Relaxed surfaces of RbCs2P3K6 (P-3m1)

Miller indices refer to the conventional cell with roughly a = 5.7 Å, c = 13.9 Å. A slab's termination, or an adsorbate's site, needn't be the most stable one. Unless it was free, the lattice is the bulk crystal's, which may come from another functional.

A (10-11) slab (12 Cs, 36 K, 18 P and 6 Rb atoms), relaxed in r2SCAN with the first 30 atoms held:
72
Lattice="11.4199 0 0 2.855 14.8514 0 0 0 30.3923" pbc="T T F"
Cs 2.855 1.624 12.853
Cs 8.565 1.624 12.853
Cs 5.71 6.642 12.877
Cs 11.42 6.642 12.877
Rb 2.855 11.558 12.865
Rb 8.565 11.558 12.865
K 2.855 4.945 14.026
K 8.565 4.945 14.026
K 5.71 9.952 14.045
K 11.42 9.952 14.045
K 2.855 14.822 14.017
K 8.565 14.822 14.017
P 5.71 3.309 15.196
P 11.42 3.309 15.196
P 2.855 8.291 15.207
P 8.565 8.291 15.207
P 5.71 13.179 15.185
P 11.42 13.179 15.185
K 2.855 11.519 16.347
K 8.565 11.519 16.347
K 2.855 1.674 16.367
K 8.565 1.674 16.367
K 5.71 6.648 16.375
K 11.42 6.648 16.375
Cs 2.855 4.995 17.54
Cs 8.565 4.995 17.54
Rb 5.71 9.912 17.528
Rb 11.42 9.912 17.528
Cs 2.855 14.828 17.516
Cs 8.565 14.828 17.516
Cs 11.198 3.064 8.386
Cs 3.475 8.301 8.389
Rb 5.735 13.138 8.683
K 6.16 5.714 9.06
K 8.074 1.23 9.244
K 3.359 1.984 9.293
K 11.295 6.835 9.342
K 8.99 11.447 9.256
K 13.691 11.913 9.295
P 0.067 0.093 10.533
P 2.919 5.069 10.498
P 8.744 4.741 10.604
P 5.597 10.106 10.565
P 11.501 9.894 10.709
P 8.409 14.698 10.677
K 8.439 8.288 11.158
K 5.76 3.283 11.636
K 11.378 13.196 11.594
K 11.484 3.316 11.779
K 2.865 8.32 11.762
K 5.669 13.173 11.88
K 11.409 3.273 18.634
K 2.788 8.303 18.56
K 11.456 13.169 18.56
K 8.516 8.344 18.751
K 5.747 13.147 18.824
K 5.844 3.299 19.226
P 2.768 1.7 19.719
P 8.713 11.65 19.704
P 5.532 6.876 19.765
P 2.786 11.447 19.841
P 8.675 1.456 19.874
P 11.373 6.523 19.863
K 5.269 0.162 21.144
K 2.999 4.759 21.066
K 10.962 9.571 21.077
K 6.197 10.263 21.144
K 3.417 14.522 21.088
K 8.106 5.912 21.337
Rb 3.097 8.519 21.786
Cs 11.365 13.255 21.93
Cs 10.816 3.314 22.006

A (10-11) slab (12 Cs, 36 K, 18 P and 6 Rb atoms), relaxed in r2SCAN with the first 30 atoms held:
72
Lattice="11.4199 0 0 2.855 14.8514 0 0 0 30.3923" pbc="T T F"
Cs 2.855 1.624 12.853
Cs 8.565 1.624 12.853
Cs 5.71 6.642 12.877
Cs 11.42 6.642 12.877
Rb 2.855 11.558 12.865
Rb 8.565 11.558 12.865
K 2.855 4.945 14.026
K 8.565 4.945 14.026
K 5.71 9.952 14.045
K 11.42 9.952 14.045
K 2.855 14.822 14.017
K 8.565 14.822 14.017
P 5.71 3.309 15.196
P 11.42 3.309 15.196
P 2.855 8.291 15.207
P 8.565 8.291 15.207
P 5.71 13.179 15.185
P 11.42 13.179 15.185
K 2.855 11.519 16.347
K 8.565 11.519 16.347
K 2.855 1.674 16.367
K 8.565 1.674 16.367
K 5.71 6.648 16.375
K 11.42 6.648 16.375
Cs 2.855 4.995 17.54
Cs 8.565 4.995 17.54
Rb 5.71 9.912 17.528
Rb 11.42 9.912 17.528
Cs 2.855 14.828 17.516
Cs 8.565 14.828 17.516
Cs 5.547 3.12 8.413
Cs 12.045 5.93 8.607
Rb 11.446 13.025 8.651
K 9.199 8.191 8.86
K 2.463 1.131 9.242
K 9.029 1.913 9.306
K 3.335 11.444 9.257
K 8.002 11.838 9.28
K 5.641 6.846 9.354
P 5.792 0.066 10.524
P 8.565 5.079 10.501
P 3.083 4.761 10.612
P 11.289 10.051 10.573
P 5.807 9.886 10.739
P 14.139 14.674 10.657
K 2.758 8.283 11.235
K 11.492 3.343 11.48
K 5.692 13.18 11.621
K 5.775 3.308 11.806
K 8.543 8.322 11.895
K 11.381 13.169 11.853
K 8.604 8.302 18.539
K 11.442 13.148 18.497
K 11.355 3.311 18.587
K 2.873 8.29 18.771
K 5.638 3.276 18.912
K 5.807 13.188 19.157
P 5.845 6.797 19.736
P 2.758 11.584 19.653
P 2.627 1.858 19.78
P 8.696 11.419 19.819
P 8.565 1.54 19.891
P 11.338 6.553 19.868
K 2.924 14.624 21.038
K 8.101 4.706 21.086
K 11.983 9.632 21.112
K 5.23 10.026 21.135
K 3.247 5.488 21.151
K 10.786 13.28 21.532
Rb 8.539 8.445 21.741
Cs 5.085 0.689 21.785
Cs 11.583 3.499 21.979

A (10-11) slab (6 Cs, 18 K, 9 P and 3 Rb atoms), relaxed in r2SCAN with the first 18 atoms held:
36
Lattice="5.71 0 0 2.855 14.8514 0 0 0 31.5088" pbc="T T F"
K 5.71 3.32 12.844
K 5.71 13.165 12.824
K 2.855 8.295 12.853
Cs 2.855 1.624 13.993
Cs 5.71 6.642 14.017
Rb 2.855 11.558 14.005
K 2.855 4.945 15.166
K 5.71 9.952 15.186
K 2.855 14.822 15.158
P 5.71 3.309 16.337
P 2.855 8.291 16.348
P 5.71 13.179 16.326
K 2.855 1.674 17.507
K 5.71 6.648 17.516
K 2.855 11.519 17.487
Cs 2.855 4.995 18.68
Rb 5.71 9.912 18.668
Cs 2.855 14.828 18.656
K 5.71 11.142 8.232
K 2.855 4.17 8.769
Cs 2.855 8.376 9.395
Rb 2.855 0.801 10.232
K 5.71 6.341 10.569
K 2.855 12 10.567
P 5.71 9.892 11.302
P 2.855 5.2 11.733
P 2.855 14.789 11.997
K 5.71 13.084 19.756
K 2.855 8.306 20.428
P 5.71 6.916 20.58
P 2.855 1.299 20.873
P 2.855 11.699 21.113
K 5.71 3.751 21.187
K 5.71 0.313 22.122
K 5.71 9.501 22.399
Cs 5.71 13.073 23.197

A (10-11) slab (6 Cs, 18 K, 9 P and 3 Rb atoms), relaxed in r2SCAN with the first 18 atoms held:
36
Lattice="5.71 0 0 2.855 14.8514 0 0 0 31.5088" pbc="T T F"
K 5.71 3.32 12.844
K 5.71 13.165 12.824
K 2.855 8.295 12.853
Cs 2.855 1.624 13.993
Cs 5.71 6.642 14.017
Rb 2.855 11.558 14.005
K 2.855 4.945 15.166
K 5.71 9.952 15.186
K 2.855 14.822 15.158
P 5.71 3.309 16.337
P 2.855 8.291 16.348
P 5.71 13.179 16.326
K 2.855 1.674 17.507
K 5.71 6.648 17.516
K 2.855 11.519 17.487
Cs 2.855 4.995 18.68
Rb 5.71 9.912 18.668
Cs 2.855 14.828 18.656
K 5.71 11.041 8.2
K 2.855 4.168 8.797
Cs 2.855 8.38 9.401
Rb 2.855 0.756 10.21
K 5.71 6.362 10.575
K 2.855 12.016 10.552
P 5.71 9.899 11.347
P 2.855 5.204 11.746
P 2.855 14.794 12.007
K 5.71 13.082 19.755
K 2.855 8.3 20.41
P 5.71 6.901 20.567
P 2.855 1.298 20.872
P 2.855 11.69 21.117
K 5.71 3.742 21.176
K 5.71 0.305 22.121
K 5.71 9.465 22.402
Cs 5.71 13.048 23.194

A (0001) slab (4 Cs, 12 K, 6 P and 2 Rb atoms), relaxed in r2SCAN with the first 10 atoms held:
24
Lattice="5.71 0 0 0 9.8899 0 0 0 30.3839" pbc="T T F"
Rb 0 0 12.822
Rb 2.855 4.945 12.822
K 2.855 1.648 13.944
K 0 6.593 13.944
P 0 3.297 15.123
P 2.855 8.242 15.123
K 0 0 16.283
K 2.855 4.945 16.283
Cs 2.855 1.648 17.454
Cs 0 6.593 17.454
Cs 2.855 7.906 8.418
K 2.855 4.281 9.157
K 0 0.419 9.344
P 0 6.653 10.482
P 2.855 1.474 10.67
K 0 3.36 11.46
K 2.855 8.21 11.787
K 0 3.323 18.574
K 2.855 8.166 18.929
P 0 0.155 19.658
P 2.855 4.865 19.88
K 2.855 1.243 20.983
K 0 7.238 21.181
Cs 0 3.62 21.961

A (10-13) slab (16 Cs, 48 K, 24 P and 8 Rb atoms), relaxed in r2SCAN with the first 38 atoms held:
96
Lattice="11.4199 0 0 2.855 20.4006 0 0 0 29.9578" pbc="T T F"
K 2.855 10.833 12.462
K 8.565 10.833 12.462
Cs 5.71 8.831 12.742
Cs 11.42 8.831 12.742
K 2.855 6.796 12.988
K 8.565 6.796 12.988
P 5.71 4.806 13.282
P 11.42 4.806 13.282
K 2.855 2.817 13.575
K 8.565 2.817 13.575
Cs 5.71 0.782 13.821
Cs 11.42 0.782 13.821
K 5.71 19.181 14.101
K 11.42 19.181 14.101
P 2.855 17.186 14.389
P 8.565 17.186 14.389
K 5.71 15.178 14.663
K 11.42 15.178 14.663
Rb 2.855 13.209 14.979
Rb 8.565 13.209 14.979
K 5.71 11.24 15.295
K 11.42 11.24 15.295
P 2.855 9.232 15.569
P 8.565 9.232 15.569
K 5.71 7.237 15.857
K 11.42 7.237 15.857
Cs 2.855 5.235 16.137
Cs 8.565 5.235 16.137
K 5.71 3.201 16.383
K 11.42 3.201 16.383
P 2.855 1.211 16.676
P 8.565 1.211 16.676
K 2.855 19.621 16.969
K 8.565 19.621 16.969
Cs 5.71 17.587 17.216
Cs 11.42 17.587 17.216
K 2.855 15.585 17.496
K 8.565 15.585 17.496
K 5.746 15.879 7.143
K 11.461 16.023 7.423
Rb 13.497 19.876 8.297
K 9.581 19.703 8.451
K 5.785 18.967 8.725
P 3.005 16.653 8.816
P 8.487 16.67 8.829
K 5.692 7.427 8.886
K 11.426 7.319 9.003
Cs 2.831 13.006 9.224
Cs 8.645 13.025 9.229
K 11.428 10.569 9.748
K 5.73 10.621 9.772
P 2.855 8.59 10.072
P 8.564 8.582 10.068
Cs 8.485 4.792 10.331
Cs 2.906 4.746 10.359
K 5.691 2.269 10.757
K 11.419 2.355 10.802
Rb 11.454 17.141 10.885
P 8.564 0.455 10.987
Rb 5.722 15.947 10.965
P 2.836 0.597 11.165
K 3.169 18.682 11.441
K 8.26 18.673 11.468
K 2.592 14.968 12.015
K 8.854 14.981 12.017
P 5.713 12.796 12.209
P 11.424 12.821 12.189
P 5.707 13.622 17.749
P 11.416 13.596 17.769
K 2.566 11.436 17.941
K 8.828 11.449 17.943
K 3.16 7.744 18.49
K 8.251 7.736 18.517
P 5.729 5.42 18.793
P 11.421 5.562 18.97
Rb 5.697 10.471 18.993
Rb 11.386 9.277 19.072
K 2.874 3.748 19.2
K 8.566 3.662 19.156
Cs 11.5 1.225 19.627
Cs 5.659 1.271 19.599
P 2.856 17.835 19.89
P 8.565 17.827 19.885
K 5.69 15.797 20.186
K 11.411 15.849 20.21
Cs 2.775 13.393 20.729
Cs 8.589 13.412 20.733
K 11.414 19.098 20.955
P 2.933 9.747 21.128
P 8.415 9.764 21.142
K 5.728 18.991 21.072
K 5.635 7.451 21.233
K 1.839 6.715 21.507
Rb 9.343 6.541 21.661
K 11.378 10.395 22.535
K 5.674 10.539 22.815

A (10-12) slab (6 Cs, 18 K, 9 P and 3 Rb atoms), relaxed in r2SCAN with the first 14 atoms held:
36
Lattice="5.71 0 0 0 17.1441 0 0 0 28.4799" pbc="T T F"
K 0 6.719 12.229
K 2.855 15.266 12.211
P 2.855 4.805 12.895
Cs 0 13.321 12.856
K 2.855 11.413 13.527
K 0 2.907 13.573
Cs 2.855 0.999 14.244
P 0 9.515 14.204
K 2.855 7.601 14.87
K 0 16.198 14.888
Rb 0 5.734 15.569
P 2.855 14.306 15.569
K 2.855 3.866 16.268
K 0 12.413 16.251
K 2.855 6.923 7.361
K 2.855 10.39 8.142
P 0 7.788 8.855
Cs 2.855 16.245 8.953
K 0 13.742 9.271
Cs 0 4.36 9.716
P 2.855 12.657 10.33
K 0 10.405 10.825
K 2.855 2.111 11.012
Rb 2.855 7.941 11
P 0 0.089 11.455
P 0 1.942 17.036
Cs 2.855 10.844 17.323
K 2.855 16.968 17.465
K 0 8.572 17.645
P 2.855 6.443 18.078
Cs 0 14.664 18.845
K 0 5.227 19.091
Rb 2.855 2.871 19.353
P 0 11.221 19.612
K 2.855 8.607 20.372
K 2.855 12.09 21.051
